Relaxed structures: F-43m InAs(111)A on R-3 MgTiO3(0001)

4 cells of InAs(111)A on 3 of MgTiO3(0001), with [1-10] along [10-10]; the film is strained by +1.5% and +1.5% in the plane and −0.9% along its normal. The learned potential PET-MAD placed the film on the substrate, for up to three pairs of terminations. DFT then relaxed up to 6 Å on each side of the interface, with the rest of the substrate held and the rest of the film rigid, and the same atoms of each slab alone.

The interface (28 As, 28 In, 24 Mg, 72 O and 24 Ti atoms), relaxed in r2SCAN+rVV10:
176
Lattice="0 8.7375 0 -7.5669 -4.3688 0 0 0 56" pbc="T T F"
Mg -5.047 -0.001 7.305
Mg -0.003 -0.001 7.305
Mg -2.525 4.367 7.305
O -5.937 -1.639 7.636
O -3.183 0.048 7.634
O -6.02 1.589 7.634
O -0.976 1.589 7.634
O -3.414 2.729 7.636
O -5.705 4.417 7.634
O -0.661 4.417 7.634
O -3.498 5.957 7.634
O -0.892 7.098 7.636
Ti -2.526 -1.457 8.458
Ti -5.048 2.912 8.458
Ti -0.003 2.912 8.458
Ti -5.048 -2.913 8.967
Ti -2.525 1.456 8.967
Ti -0.003 5.825 8.967
O -6.719 -2.778 9.832
O -4.091 -1.531 9.831
O -6.847 -0.061 9.831
O -1.802 -0.061 9.831
O -4.197 1.591 9.832
O -6.613 2.838 9.831
O -1.569 2.838 9.831
O -4.325 4.308 9.831
O -1.675 5.959 9.832
Mg -5.045 0.001 10.783
Mg -0.001 0.001 10.783
Mg -2.523 4.369 10.783
Mg -2.523 -1.456 11.325
Mg -5.045 2.913 11.325
Mg 0 2.913 11.325
O -5.741 -1.374 12.248
O -3.506 0.084 12.248
O -5.886 1.29 12.248
O -0.842 1.29 12.248
O -3.219 2.995 12.248
O -6.029 4.453 12.248
O -0.984 4.453 12.248
O -3.364 5.659 12.248
O -0.697 7.363 12.248
Ti -5.045 -2.913 13.05
Ti -2.522 1.456 13.05
Ti 0 5.825 13.05
Ti -5.045 0 13.664
Ti 0 0 13.664
Ti -2.522 4.369 13.664
O -6.583 -2.996 14.466
O -4.348 -1.538 14.466
O -6.725 0.166 14.466
O -1.681 0.166 14.466
O -4.061 1.372 14.466
O -6.87 2.83 14.466
O -1.826 2.83 14.466
O -4.203 4.535 14.466
O -1.538 5.741 14.466
Mg -2.522 -1.456 15.362
Mg -5.045 2.913 15.362
Mg 0 2.913 15.362
Mg -5.045 -2.913 15.954
Mg -2.522 1.456 15.954
Mg 0 5.825 15.954
O -6.029 -1.372 16.85
O -3.364 -0.166 16.85
O -5.741 1.538 16.85
O -0.697 1.538 16.85
O -3.506 2.996 16.85
O -5.886 4.203 16.85
O -0.842 4.203 16.85
O -3.219 5.907 16.85
O -0.984 7.365 16.85
Ti -5.045 0 17.652
Ti 0 0 17.652
Ti -2.522 4.369 17.652
Ti -2.522 -1.456 18.266
Ti -5.045 2.913 18.266
Ti 0 2.913 18.266
O -6.87 -2.995 19.068
O -4.203 -1.29 19.068
O -6.583 -0.084 19.068
O -1.538 -0.084 19.068
O -4.348 1.374 19.068
O -6.725 3.078 19.068
O -1.681 3.078 19.068
O -4.061 4.285 19.068
O -1.826 5.743 19.068
Mg -2.497 1.449 19.988
Mg -5.064 5.807 19.988
Mg -0.006 5.851 19.988
Mg -2.522 4.369 20.451
Mg -5.045 0 20.584
Mg 0 0 20.58
O -5.902 -1.642 21.426
O -3.194 0.078 21.426
O -6.039 1.563 21.426
O -0.969 1.561 21.475
O -5.73 4.427 21.474
O -0.869 7.118 21.475
O -3.312 2.902 21.62
O -0.858 4.419 21.621
O -3.398 5.785 21.619
Ti -7.519 -1.507 22.393
Ti -2.503 -1.389 22.393
Ti -5.113 2.896 22.393
Ti -5.026 -2.85 22.863
Ti -7.522 1.408 22.864
Ti -2.587 1.441 22.863
Mg -2.522 4.368 23.176
O -6.696 -2.744 23.642
O -4.137 -1.452 23.575
O -6.757 -0.06 23.576
O -1.842 -0.059 23.643
O -4.242 1.511 23.573
O -6.596 2.803 23.643
O -1.573 2.744 23.79
O -4.403 4.356 23.788
O -1.593 6.004 23.789
Mg 0 0.001 24.166
Mg -5.046 -0.001 24.69
In -1.319 2.415 26.129
In -4.815 4.291 26.126
In -1.437 6.398 26.123
As -3.972 -1.997 26.605
As -7.316 0.079 26.606
As -3.863 1.905 26.605
As -7.563 -4.367 26.693
In -3.796 -2.192 29.231
In -3.767 2.177 29.23
In -0.007 4.399 29.232
In -7.564 -4.359 29.396
As -6.306 -2.146 30.123
As -2.539 -0.012 30.124
As -6.283 2.183 30.124
As -2.525 4.37 30.106
In -6.297 -2.163 32.76
In -2.514 0.022 32.76
In -6.297 2.206 32.76
In -2.514 4.39 32.76
As -5.036 0.021 33.602
As -1.252 2.206 33.602
As -5.036 4.39 33.602
As -1.252 6.574 33.602
In -5.036 0.022 36.243
In -1.253 2.206 36.243
In -5.036 4.39 36.243
In -1.253 6.575 36.243
As -7.558 -4.347 37.085
As -3.775 -2.163 37.085
As -7.558 0.021 37.085
As -3.775 2.206 37.085
In -7.559 -4.347 39.726
In -3.775 -2.163 39.726
In -7.559 0.022 39.726
In -3.775 2.206 39.726
As -6.297 -2.163 40.568
As -2.514 0.021 40.568
As -6.297 2.206 40.568
As -2.514 4.39 40.568
In -6.297 -2.163 43.209
In -2.514 0.022 43.209
In -6.297 2.206 43.209
In -2.514 4.39 43.209
As -1.249 2.201 43.962
As -5.042 4.39 43.963
As -1.25 6.578 43.964
As -5.037 0.02 44.242
In -1.163 2.03 46.566
In -5.236 4.386 46.566
In -1.154 6.745 46.569
In -5.045 0.017 46.997
As -3.71 2.324 47.489
As -0.137 4.384 47.484
As -3.707 6.452 47.479
As -7.559 -4.347 47.779
In -2.518 4.389 48.757

The strained slab of F-43m InAs(111)A alone (28 As and 28 In atoms), relaxed in r2SCAN+rVV10:
56
Lattice="0 8.7375 0 -7.5669 -4.3688 0 0 0 35.84" pbc="T T F"
As -3.95 1.9 6.847
In -1.372 2.357 6.799
In -4.84 4.361 6.798
In -1.356 6.393 6.802
As -7.563 -4.358 6.893
As -3.924 -1.925 6.851
As -7.277 0.01 6.854
In -3.796 -2.169 9.523
In -7.562 0.004 9.525
In -3.801 2.169 9.519
In -0.005 0.005 9.584
As -6.31 -2.175 10.418
As -2.533 0.001 10.418
As -6.313 2.183 10.419
As -2.534 4.368 10.403
In -6.32 -2.175 13.051
In -2.537 0.009 13.051
In -6.32 2.193 13.051
In -2.537 4.378 13.051
As -5.059 0.009 13.894
As -1.275 2.193 13.894
As -5.059 4.378 13.894
As -1.275 6.562 13.894
In -5.059 0.009 16.534
In -1.276 2.193 16.534
In -5.059 4.378 16.534
In -1.276 6.562 16.534
As -3.797 -2.175 17.377
As -0.014 0.009 17.377
As -3.797 2.193 17.377
As -0.014 4.378 17.377
In -3.798 -2.175 20.017
In -0.014 0.009 20.017
In -3.798 2.193 20.017
In -0.014 4.378 20.017
As -6.32 -2.175 20.86
As -2.536 0.009 20.86
As -6.32 2.193 20.86
As -2.536 4.378 20.86
In -6.32 -2.175 23.5
In -2.537 0.009 23.5
In -6.32 2.193 23.5
In -2.537 4.378 23.5
As -1.272 2.188 24.254
As -5.065 4.378 24.254
As -1.272 6.566 24.255
As -5.06 0.008 24.533
In -1.185 2.017 26.857
In -5.258 4.373 26.857
In -1.177 6.732 26.861
In -5.068 0.005 27.288
As -3.733 2.312 27.78
As -0.16 4.371 27.775
As -3.73 6.439 27.771
As -0.015 0.009 28.07
In -2.541 4.377 29.048

The interface (28 As, 28 In, 24 Mg, 72 O and 24 Ti atoms), relaxed in r2SCAN+rVV10:
176
Lattice="0 8.7375 0 -7.5669 -4.3688 0 0 0 56" pbc="T T F"
Mg -5.047 -0.001 6.972
Mg -0.003 -0.001 6.972
Mg -2.525 4.367 6.972
O -5.937 -1.639 7.304
O -3.183 0.048 7.302
O -6.02 1.589 7.301
O -0.976 1.589 7.301
O -3.414 2.729 7.304
O -5.705 4.417 7.302
O -0.661 4.417 7.302
O -3.498 5.957 7.301
O -0.892 7.098 7.304
Ti -2.526 -1.457 8.126
Ti -5.048 2.912 8.126
Ti -0.003 2.912 8.126
Ti -5.048 -2.913 8.635
Ti -2.525 1.456 8.635
Ti -0.003 5.825 8.635
O -6.719 -2.778 9.5
O -4.091 -1.531 9.499
O -6.847 -0.061 9.498
O -1.802 -0.061 9.498
O -4.197 1.591 9.5
O -6.613 2.838 9.499
O -1.569 2.838 9.499
O -4.325 4.308 9.498
O -1.675 5.959 9.5
Mg -5.045 0.001 10.45
Mg -0.001 0.001 10.45
Mg -2.523 4.369 10.45
Mg -2.523 -1.456 10.992
Mg -5.045 2.913 10.992
Mg 0 2.913 10.992
O -5.741 -1.374 11.916
O -3.506 0.084 11.916
O -5.886 1.29 11.916
O -0.842 1.29 11.916
O -3.219 2.995 11.916
O -6.029 4.453 11.916
O -0.984 4.453 11.916
O -3.364 5.659 11.916
O -0.697 7.363 11.916
Ti -5.045 -2.913 12.718
Ti -2.522 1.456 12.718
Ti 0 5.825 12.718
Ti -5.045 0 13.332
Ti 0 0 13.332
Ti -2.522 4.369 13.332
O -6.583 -2.996 14.134
O -4.348 -1.538 14.134
O -6.725 0.166 14.134
O -1.681 0.166 14.134
O -4.061 1.372 14.134
O -6.87 2.83 14.134
O -1.826 2.83 14.134
O -4.203 4.535 14.134
O -1.538 5.741 14.134
Mg -2.522 -1.456 15.03
Mg -5.045 2.913 15.03
Mg 0 2.913 15.03
Mg -5.045 -2.913 15.621
Mg -2.522 1.456 15.621
Mg 0 5.825 15.621
O -6.029 -1.372 16.517
O -3.364 -0.166 16.517
O -5.741 1.538 16.517
O -0.697 1.538 16.517
O -3.506 2.996 16.517
O -5.886 4.203 16.517
O -0.842 4.203 16.517
O -3.219 5.907 16.517
O -0.984 7.365 16.517
Ti -5.045 0 17.32
Ti 0 0 17.32
Ti -2.522 4.369 17.32
Ti -2.522 -1.456 17.933
Ti -5.045 2.913 17.933
Ti 0 2.913 17.933
O -6.87 -2.995 18.735
O -4.203 -1.29 18.735
O -6.583 -0.084 18.735
O -1.538 -0.084 18.735
O -4.348 1.374 18.735
O -6.725 3.078 18.735
O -1.681 3.078 18.735
O -4.061 4.285 18.735
O -1.826 5.743 18.735
Mg -5.038 -2.909 19.639
Mg -7.564 1.449 19.625
Mg -2.527 1.458 19.641
Mg -7.563 -4.361 20.216
Mg -5.052 -0.009 20.219
Mg -2.528 4.365 20.227
O -3.24 0.055 21.126
O -6.012 1.532 21.128
O -0.967 1.551 21.138
O -3.38 2.756 21.149
O -0.699 4.409 21.139
O -0.86 7.118 21.089
O -5.892 -1.598 21.195
O -5.744 4.436 21.155
O -3.508 5.923 21.155
Ti -5.05 2.868 22.041
Ti -2.48 7.283 21.957
Ti -0.018 2.896 22.054
Ti -2.525 1.439 22.507
Ti -5.107 5.754 22.495
Ti -0.008 5.802 22.493
O -1.82 -0.073 23.269
O -4.174 1.603 23.337
O -6.615 2.783 23.283
O -1.671 5.965 23.28
O -6.704 -2.805 23.355
O -6.94 -0.05 23.378
O -1.571 2.764 23.371
O -4.364 4.328 23.359
O -4.099 -1.553 23.462
Mg -2.521 4.345 23.827
Mg -5.134 0.065 23.922
Mg -0.015 8.677 23.963
As -3.388 -1.548 25.28
In -0.308 7.457 26.548
In -4.047 0.472 27.202
In -4.231 5.488 27.19
In -0.337 3.078 27.629
As -2.989 3.029 27.704
As -6.593 0.961 27.855
As -6.706 -3.564 28.026
As -2.515 -1.433 28.191
In -6.656 0.939 30.549
In -2.892 3.109 30.488
In -6.651 -3.44 30.641
In -2.88 -1.256 30.735
As -5.396 -1.256 31.446
As -1.612 0.928 31.446
As -5.396 3.112 31.446
As -1.612 5.297 31.446
In -5.396 -1.256 34.087
In -1.613 0.928 34.087
In -5.396 3.113 34.087
In -1.613 5.297 34.087
As -4.135 0.928 34.929
As -0.351 3.112 34.929
As -4.135 5.297 34.929
As -0.351 7.481 34.929
In -4.135 0.928 37.57
In -0.351 3.113 37.57
In -4.135 5.297 37.57
In -0.351 7.481 37.57
As -6.657 -3.441 38.412
As -2.873 -1.256 38.412
As -6.657 0.928 38.412
As -2.873 3.112 38.412
In -6.657 -3.441 41.053
In -2.874 -1.256 41.053
In -6.657 0.928 41.053
In -2.874 3.113 41.053
As -5.396 -1.256 41.895
As -1.612 0.928 41.895
As -5.396 3.112 41.895
As -1.612 5.297 41.895
In -5.401 -1.247 44.535
In -1.643 0.923 44.535
In -5.401 3.089 44.535
In -1.626 5.291 44.52
As -4.148 0.921 45.35
As -0.352 3.086 45.386
As -4.172 5.289 45.382
As -0.353 7.495 45.383
In -4.15 0.927 47.984
In -0.614 3.532 47.973
In -3.633 5.289 47.964
In -0.622 7.034 47.968
As -2.923 -1.209 49.112
As -6.611 0.917 49.11
As -2.915 3.055 49.116

The strained slab of F-43m InAs(111)A alone (28 As and 28 In atoms), relaxed in r2SCAN+rVV10:
56
Lattice="0 8.7375 0 -7.5669 -4.3688 0 0 0 38.4" pbc="T T F"
As -5.405 -1.29 7.194
In -4.284 0.647 8.843
In -0.084 3.091 8.846
In -4.27 5.509 8.846
As -2.883 3.08 9.428
In -0.341 7.476 9.877
As -2.883 -1.283 10.045
As -6.657 0.894 10.046
As -6.641 -3.431 10.066
In -2.881 3.09 12.297
In -6.671 -3.474 12.672
In -2.871 -1.28 12.658
In -6.67 0.913 12.659
As -5.404 -1.279 13.422
As -1.62 0.905 13.422
As -5.404 3.089 13.422
As -1.62 5.274 13.422
In -5.404 -1.279 16.062
In -1.62 0.905 16.062
In -5.404 3.09 16.062
In -1.62 5.274 16.062
As -4.142 0.905 16.905
As -0.359 3.09 16.905
As -4.142 5.274 16.905
As -0.359 7.458 16.905
In -4.143 0.905 19.545
In -0.359 3.09 19.545
In -4.143 5.274 19.545
In -0.359 7.458 19.545
As -6.665 -3.464 20.388
As -2.881 -1.279 20.388
As -6.665 0.905 20.388
As -2.881 3.089 20.388
In -6.665 -3.463 23.028
In -2.882 -1.279 23.028
In -6.665 0.905 23.028
In -2.882 3.09 23.028
As -5.404 -1.279 23.871
As -1.62 0.905 23.871
As -5.404 3.089 23.871
As -1.62 5.274 23.871
In -5.409 -1.27 26.51
In -1.651 0.901 26.51
In -5.409 3.066 26.51
In -1.634 5.268 26.496
As -4.156 0.898 27.326
As -0.36 3.063 27.362
As -4.179 5.266 27.357
As -0.361 7.472 27.359
In -0.621 3.509 29.948
In -3.641 5.266 29.94
In -0.63 7.011 29.943
In -4.158 0.904 29.96
As -2.931 -1.232 31.087
As -6.619 0.894 31.085
As -2.923 3.032 31.092
